Relaxed surfaces of CuGeGaSiP4 (I-4)

Miller indices refer to the conventional cell with roughly a = 5.4 Å, c = 10.6 Å. A slab's termination, or an adsorbate's site, needn't be the most stable one. Unless it was free, the lattice is the bulk crystal's, which may come from another functional.

A (110) slab (3 Cu, 3 Ga, 3 Ge, 12 P and 3 Si atoms), relaxed in r2SCAN with the first 8 atoms held:
24
Lattice="6.5023 0 0 -2.1205 6.1468 0 0 0 23.6871" pbc="T T F"
P 3.287 2.37 10.844
Ga 3.251 0 10.892
Si -1.06 3.073 10.892
P -1.098 5.34 10.939
P 0.008 2.253 12.715
Cu 0 0 12.779
Ge 2.191 3.073 12.779
P 2.254 5.404 12.843
P 3.193 2.337 6.639
P -1.093 5.575 7.014
Ga 5.092 3.258 7.543
Si 2.963 0.425 7.646
Cu 2.328 2.895 8.789
P 2.154 5.268 8.909
Ge 6.438 0.005 9.01
P 0.087 2.342 9.071
P -0.989 5.403 14.61
P 3.243 2.249 14.682
Ga -1.019 3.039 14.746
Si 1.156 6.124 14.709
Ge 6.228 0.289 16.092
Cu 1.874 3.261 16.096
P 2.101 5.44 16.591
P -0.065 2.402 16.792

A (100) slab (4 Cu, 4 Ga, 4 Ge, 16 P and 4 Si atoms), relaxed in r2SCAN:
32
Lattice="5.3378 0 0 0 10.5894 0 0 0 24.9728" pbc="T T F"
P 4.459 10.01 7.12
P 0.64 1.097 7.244
Ge 2.604 0.209 8.492
Si 4.914 2.794 8.579
Cu 3.295 4.537 8.741
Ga 5.062 8.502 8.818
P 1.331 3.852 9.657
P 3.971 6.557 9.675
P 1.544 9.273 9.924
P 3.991 1.305 10
Ge 0.08 5.231 11.061
Si 2.744 7.818 11.147
Cu 0.001 10.476 11.115
Ga 2.566 2.61 11.238
P 1.475 6.497 12.442
P 3.987 9.229 12.432
P 1.194 1.203 12.531
P 4.019 3.934 12.541
Ga 0.103 7.905 13.735
Si 5.262 2.523 13.826
Cu 2.668 5.181 13.858
Ge 2.589 10.526 13.912
P 1.125 3.978 15.049
P 4.016 6.599 14.973
P 4.036 1.263 15.297
P 1.338 9.146 15.316
Ga 2.944 3.207 16.155
Cu 4.711 9.832 16.232
Si 3.092 8.088 16.393
Ge 0.065 5.504 16.481
P 2.029 6.391 17.729
P 3.547 4.715 17.853

A (103) slab (8 Cu, 8 Ga, 8 Ge, 32 P and 8 Si atoms), relaxed in r2SCAN with the first 22 atoms held:
64
Lattice="9.9631 0 0 2.8597 10.2854 0 0 0 25.9171" pbc="T T F"
P 4.287 0.205 11.094
P 5.717 5.348 11.094
Cu 7.057 3.578 11.486
Cu 8.487 8.721 11.486
P 9.167 4.295 11.829
P 10.597 9.438 11.829
Si 10.609 2.591 12.222
Si 12.039 7.733 12.222
P 2.725 3.386 12.653
P 4.155 8.528 12.653
Ge 4.198 1.603 12.959
Ge 5.628 6.746 12.959
P 6.331 2.477 13.314
P 7.761 7.619 13.314
Ga 7.749 0.616 13.695
Ga 9.179 5.758 13.695
P 9.961 1.398 14.038
P 11.391 6.54 14.038
Cu 2.768 4.771 14.431
Cu 4.198 9.913 14.431
P 3.448 0.345 14.774
P 4.877 5.488 14.774
P 4.866 0.247 7.463
Ge 2.529 0.17 7.708
P 5.645 4.748 7.743
P 9.953 4.172 7.977
P 11.339 9.431 7.962
Ga 7.702 3.668 8.334
Ga 9.132 8.885 8.346
Cu 1.52 2.474 8.57
P 3.923 3.433 8.732
P 4.88 8.352 8.772
Cu 2.71 7.905 8.885
Si 6.178 6.493 9.222
Si 4.976 1.489 9.306
P 8.319 7.184 9.684
P 7.058 2.067 9.846
Ge 8.556 0.309 9.925
Ge 9.906 5.44 9.901
P 0.733 1.292 10.342
P 2.055 6.4 10.363
Ga 3.517 4.585 10.753
Ga 4.944 9.691 10.753
Si 7.76 8.909 15.147
Si 6.278 3.798 15.162
P 8.349 4.603 15.632
P 9.815 9.756 15.645
Ge 9.674 2.728 15.937
Ge 11.305 7.898 15.967
P 1.91 3.436 16.065
P 3.574 8.582 16.23
Ga 3.495 1.823 16.597
Ga 5.142 6.802 16.713
P 5.445 3.031 17.144
Cu 8.872 6.222 17.066
P 7.274 7.816 17.065
Si 2.436 5.092 17.323
Cu 6.802 0.903 17.384
Si 0.818 0.07 17.482
P 9.081 1.452 17.782
P 10.919 6.647 17.886
P 4.527 4.92 18.157
Ge 7.634 9.845 18.288
P 2.685 0.69 18.523

A (001) slab (6 Cu, 6 Ga, 6 Ge, 24 P and 6 Si atoms), relaxed in r2SCAN with the first 20 atoms held:
48
Lattice="5.3378 0 0 0 10.6756 0 0 0 30.0242" pbc="T T F"
Ge 0 0 12.365
Cu 2.669 2.669 12.365
Ge 0 5.338 12.365
Cu 2.669 8.007 12.365
P 3.925 1.323 13.666
P 1.413 4.015 13.666
P 3.925 6.661 13.666
P 1.413 9.353 13.666
Si 2.669 0 15.012
Ga 0 2.669 15.012
Si 2.669 5.338 15.012
Ga 0 8.007 15.012
P 1.346 1.256 16.358
P 3.992 4.082 16.358
P 1.346 6.594 16.358
P 3.992 9.42 16.358
Cu 0 0 17.659
Ge 2.669 2.669 17.659
Cu 0 5.338 17.659
Ge 2.669 8.007 17.659
Ge 3.098 8.771 7.438
Cu 4.595 10.618 7.661
P 1.87 3.367 8.283
P 3.98 6.79 8.293
P 1.072 9.445 8.375
P 3.654 1.859 8.466
Ga 2.694 5.248 9.607
Si 0.094 2.695 9.708
Si 5.295 7.962 9.704
Ga 2.667 0.064 9.757
P 1.35 6.7 11.007
P 1.298 1.41 11.116
P 4.079 3.942 11.059
P 4.004 9.259 11.071
P 1.308 9.361 18.888
P 4.005 1.336 18.968
P 1.214 3.912 19.012
P 4.097 6.702 18.971
Si 0.052 8.112 20.244
Ga 2.675 5.283 20.309
Ga 2.562 0.028 20.362
Si 5.279 2.542 20.397
P 4.434 9.736 21.543
P 1.432 6.846 21.603
P 0.703 0.77 21.763
P 4.064 3.948 21.761
Cu 3.283 7.909 22.402
Ge 4.786 6.006 22.554

A (102) slab (6 Cu, 6 Ga, 6 Ge, 24 P and 6 Si atoms), relaxed in r2SCAN with the first 16 atoms held:
48
Lattice="5.3378 0 0 0 15.0368 0 0 0 23.6484" pbc="T T F"
P 3.992 5.649 10.829
P 4.082 9.329 10.845
P 3.925 1.795 10.861
Ga 0 3.698 10.869
Cu 0 7.457 10.869
Si 0 11.217 10.869
P 4.015 13.056 10.94
Ge 0 14.976 10.869
Si 2.669 1.803 12.748
Ge 2.669 5.563 12.748
P 1.256 7.418 12.74
Ga 2.669 9.322 12.748
P 1.323 11.273 12.709
Cu 2.669 13.081 12.748
P 1.413 14.953 12.724
P 1.346 3.643 12.819
P 3.967 1.775 6.718
P 3.834 9.398 6.891
P 3.845 13.23 6.892
P 3.81 5.543 7.075
Cu 4.892 11.312 7.487
Ge 4.96 3.607 7.569
Ga 4.997 7.553 7.597
Si 4.874 14.997 7.578
Cu 2.845 1.834 8.814
P 1.332 0.072 8.939
Ge 2.736 9.409 8.904
Ga 2.679 13.085 8.921
P 1.439 3.635 8.983
Si 2.634 5.59 8.998
P 1.227 11.221 8.956
P 1.405 7.455 9.1
P 4.035 13.028 14.541
P 4 1.937 14.57
P 4.124 5.512 14.629
Ga 5.292 14.993 14.605
Si 0.044 7.439 14.71
P 3.985 9.233 14.721
Ge 0.035 11.093 14.669
Cu 0.187 3.661 14.799
Si 2.327 13.06 15.876
Ge 2.237 1.915 16.058
Ga 2.262 5.562 16.109
Cu 2.269 9.295 16.115
P 1.3 11.276 16.597
P 1.273 14.907 16.595
P 1.072 7.453 16.651
P 1.214 3.663 16.947

A (211) slab (5 Cu, 5 Ga, 5 Ge, 20 P and 5 Si atoms), relaxed in r2SCAN with the first 16 atoms held:
40
Lattice="6.5023 0 0 -0.0704 9.9629 0 0 0 25.5118" pbc="T T F"
Cu 4.311 1.414 10.563
P 2.184 2.126 10.785
Si 3.181 7.818 11.145
P 1.026 8.451 11.456
Ge 2.12 4.259 11.727
P 6.44 4.994 12.097
Ga 1.06 0.699 12.31
P 5.334 1.464 12.571
Cu 6.432 7.103 12.892
P 4.304 7.814 13.114
Si 5.372 3.544 13.474
P 3.217 4.177 13.784
Ge 4.241 9.947 14.056
P 2.129 0.719 14.426
Ga 3.181 6.388 14.638
P 0.952 7.153 14.9
P 2.109 3.547 7.399
Ge 3.927 2.256 7.709
P 0.926 0.082 7.822
P 6.372 6.449 8.186
Ga 3.126 9.946 8.166
Cu 1.828 5.456 8.546
Si 1.047 2.148 8.775
P 5.484 2.893 9.216
Ge 0.065 8.407 9.32
Ga 5.48 5.164 9.899
P 4.402 9.191 9.879
P 3.195 5.749 10.259
Cu 2.268 2.818 15.395
P 0.055 3.523 15.461
Si 1.047 9.133 15.94
P 5.304 9.922 16.169
Ge -0.001 5.691 16.37
Ga 4.924 2.265 16.569
P 4.374 6.462 16.733
Cu 3.822 8.573 17.149
Si 2.989 4.963 17.529
P 2.996 2.8 17.689
P 1.769 8.489 18.017
P 1.291 6.249 18.278

A (121) slab (5 Cu, 5 Ga, 5 Ge, 20 P and 5 Si atoms), relaxed in r2SCAN with the first 14 atoms held:
40
Lattice="6.5023 0 0 0.0704 9.9629 0 0 0 25.453" pbc="T T F"
Cu 2.191 4.274 10.815
P 3.285 8.503 11.174
Si 1.131 7.834 11.397
P 2.183 2.213 11.727
Ge 6.502 1.43 11.979
P 1.168 5.718 12.212
Ga 5.442 4.989 12.561
P 6.509 9.212 12.803
Cu 4.382 8.548 13.143
P 5.406 2.814 13.503
Si 3.251 2.145 13.726
P 4.374 6.487 14.056
Ge 2.191 5.704 14.308
P 3.289 0.03 14.54
P 4.129 4.188 7.21
P 3.564 6.364 7.442
Ge 2.344 2.823 7.845
P 2.373 0.603 7.9
Ga 1.464 6.295 8.425
Cu 0.385 0.154 8.803
P 0.892 4.164 8.914
Si 5.246 3.598 9.148
P 0.117 7.961 9.347
Ge 4.398 7.043 9.615
P 5.396 1.441 9.837
Ga 3.158 0.697 10.169
P 4.291 4.966 10.594
Ga 1.142 9.26 14.894
P 2.08 3.516 15.105
Cu 6.404 2.961 15.56
P 1.004 7.055 15.791
Si 5.335 6.358 16.124
P 0.042 0.869 16.381
Ge 4.506 9.846 16.672
Ga 3.671 3.312 16.834
P 5.601 4.416 17.182
Cu 2.289 7.774 17.444
P 4.505 7.767 17.652
Si 1.578 9.92 17.834
P 3.262 1.343 18.078

A (114) slab (5 Cu, 5 Ga, 5 Ge, 20 P and 5 Si atoms), relaxed in r2SCAN with the first 16 atoms held:
40
Lattice="7.5488 0 0 3.7744 9.2205 0 0 0 23.9936" pbc="T T F"
P 5.709 5.435 10.348
Si 1.887 3.065 10.367
Ga 5.662 3.065 10.367
P 9.388 5.331 10.422
P 3.711 8.462 11.405
Ge 3.774 6.13 11.45
Cu 7.549 6.13 11.45
P 7.612 8.384 11.459
P 1.935 2.345 12.516
Ga 5.662 9.196 12.534
Si 9.436 9.196 12.534
P 5.614 2.241 12.589
Cu 3.774 3.04 13.618
Ge 7.549 3.04 13.618
P 3.838 5.294 13.627
P 7.485 5.372 13.572
P 3.851 5.63 6.854
P 7.471 5.616 7.005
Ge 8.435 3.581 7.334
Cu 3.324 3.593 7.546
Si 5.587 6.157 8.187
Ga 9.538 6.253 8.159
P 5.61 8.415 8.186
P 9.508 8.584 8.245
P 7.626 2.35 9.245
Ge 7.53 9.12 9.237
Cu 0.055 0.056 9.284
P 3.709 2.259 9.272
Si 5.604 6.133 14.7
Ga 9.491 6.161 14.672
P 9.486 8.505 14.699
P 5.744 8.376 14.768
Cu 0.093 0.135 15.395
P 3.91 1.957 15.74
P 7.764 2.307 15.886
Si 2.265 3.288 16.18
Ge 7.632 8.803 16.172
Ga 5.663 3.33 16.363
P 2.714 5.332 16.865
P 4.974 5.474 16.857

A (112) slab (4 Cu, 4 Ga, 4 Ge, 16 P and 4 Si atoms), relaxed in r2SCAN with the first 16 atoms held:
32
Lattice="6.5023 0 0 0 7.5488 0 0 0 24.1803" pbc="T T F"
P 2.183 3.838 10.143
P 5.48 1.84 10.156
P 2.128 7.485 10.221
P 5.406 5.709 10.26
Cu 0 0 10.963
Ga 3.251 1.887 10.963
Ge 0 3.774 10.963
Si 3.251 5.662 10.963
P 6.494 0.064 13.217
P 3.289 5.614 13.23
P 3.215 1.935 13.333
P 6.439 3.711 13.294
Ge 4.311 0 14.037
Si 1.06 1.887 14.037
Cu 4.311 3.774 14.037
Ga 1.06 5.662 14.037
P 4.376 0.089 6.972
P 1.085 1.898 7.057
P 1.206 5.586 7.166
P 4.37 3.699 7.372
Ga 5.493 5.731 7.825
Ge 2.197 0.013 7.858
Si 5.511 1.839 7.877
Cu 2.236 3.708 7.9
P 1.111 1.946 16.296
P 4.098 3.943 16.359
P 0.971 5.609 16.416
P 4.226 7.504 16.406
Ga 5.334 2.02 16.551
Cu 2.03 7.519 16.636
Si 5.359 5.666 17.074
Ge 1.999 3.791 17.579

A (116) slab (7 Cu, 7 Ga, 7 Ge, 28 P and 7 Si atoms), relaxed in r2SCAN with the first 22 atoms held:
56
Lattice="7.5488 0 0 0 12.4999 0 0 0 25.4189" pbc="T T F"
P 1.84 5.053 10.355
Cu 0 5.662 11.507
Ge 3.774 5.662 11.507
Ga 1.887 11.912 11.507
Si 5.662 11.912 11.507
P 1.935 1.749 11.9
P 0.064 7.88 11.907
P 3.711 7.966 11.866
P 5.614 1.634 11.954
Ge 0 2.243 13.106
Cu 3.774 2.243 13.106
Si 1.887 8.493 13.106
Ga 5.662 8.493 13.106
P 3.838 4.46 13.505
P 7.485 4.547 13.465
P 5.709 10.83 13.499
P 1.84 10.715 13.553
Ga 1.887 5.074 14.704
Si 5.662 5.074 14.704
Cu 0 11.324 14.704
Ge 3.774 11.324 14.704
P 3.711 1.127 15.064
P 3.867 4.637 7.365
P 7.493 4.699 7.39
Ga 1.912 5.917 8.201
Ge 4.647 0.33 8.379
Si 5.667 5.787 8.367
P 5.614 8.102 8.434
P 1.981 8.305 8.412
P 0.068 2.721 8.57
P 3.741 2.694 8.637
Cu 7.078 0.504 8.747
Ge 0.032 8.723 9.645
Cu 3.815 8.887 9.72
Si 1.876 2.912 9.947
Ga 5.713 2.872 10.001
P 7.469 11.278 10.186
P 3.861 11.39 10.202
P 5.731 5.128 10.476
P 0.059 1.093 15.066
P 5.725 7.287 15.146
P 1.928 7.393 15.098
Cu 3.836 7.832 16.192
Si 1.839 1.746 16.293
Ga 5.691 1.768 16.32
Ge 0.076 7.379 16.539
P 0.186 9.797 16.689
P 5.621 4.124 16.755
P 4.008 10.115 16.758
P 1.952 3.995 16.862
Si 6.062 11.132 17.008
Cu 0.035 5.018 17.257
Ge 3.75 5.458 17.333
Ga 1.933 11.076 17.474
P 6.479 0.46 18.224
P 1.188 0.647 18.242

A (101) slab (6 Cu, 6 Ga, 6 Ge, 24 P and 6 Si atoms), relaxed in r2SCAN with the first 22 atoms held:
48
Lattice="6.5023 0 0 -2.1205 9.7349 0 0 0 29.0954" pbc="T T F"
Cu 4.311 0.986 11.301
Cu 0 5.854 11.301
P 3.289 2.922 11.836
P -1.023 7.79 11.836
Ga 1.06 2.45 12.492
Ga 3.251 7.317 12.492
P -0.008 4.48 13.088
P 2.183 9.348 13.088
Ge 4.311 3.913 13.684
Ge 0 8.78 13.684
P 1.024 0.99 14.36
P 3.215 5.857 14.36
Si 5.372 0.509 14.876
Si 1.06 5.376 14.876
P 4.248 2.392 15.451
P -0.063 7.259 15.451
Cu 2.12 1.972 16.067
Cu 4.311 6.84 16.067
P 1.098 3.909 16.603
P 3.289 8.776 16.603
Ga 5.372 3.436 17.259
Ga 1.06 8.303 17.259
P 1.406 6.115 7.409
P 2.043 4.078 8.166
Ga -0.692 6.515 8.334
P 4.477 8.406 8.263
Ge 2.285 7.749 8.981
Ge 0.136 3.044 9.08
P 3.285 0.035 9.395
P 5.286 4.766 9.702
Si -0.901 9.247 10.064
Si 3.12 4.456 10.183
P -0.022 1.363 10.664
P 2.122 6.331 10.791
P 2.117 0.567 17.769
P 4.285 5.474 17.893
Ge 2.089 4.896 18.497
Ge 4.368 9.714 18.496
P 5.336 1.937 19.08
P 0.959 6.89 19.179
Si 3.29 1.034 19.668
Si -1.229 6.48 19.71
P 2.102 3.059 20.206
Cu 2.063 8.544 20.227
P 4.326 8.416 20.387
Cu -0.164 3.347 20.522
Ga 3.92 4.108 21.053
P -0.829 5.277 21.622
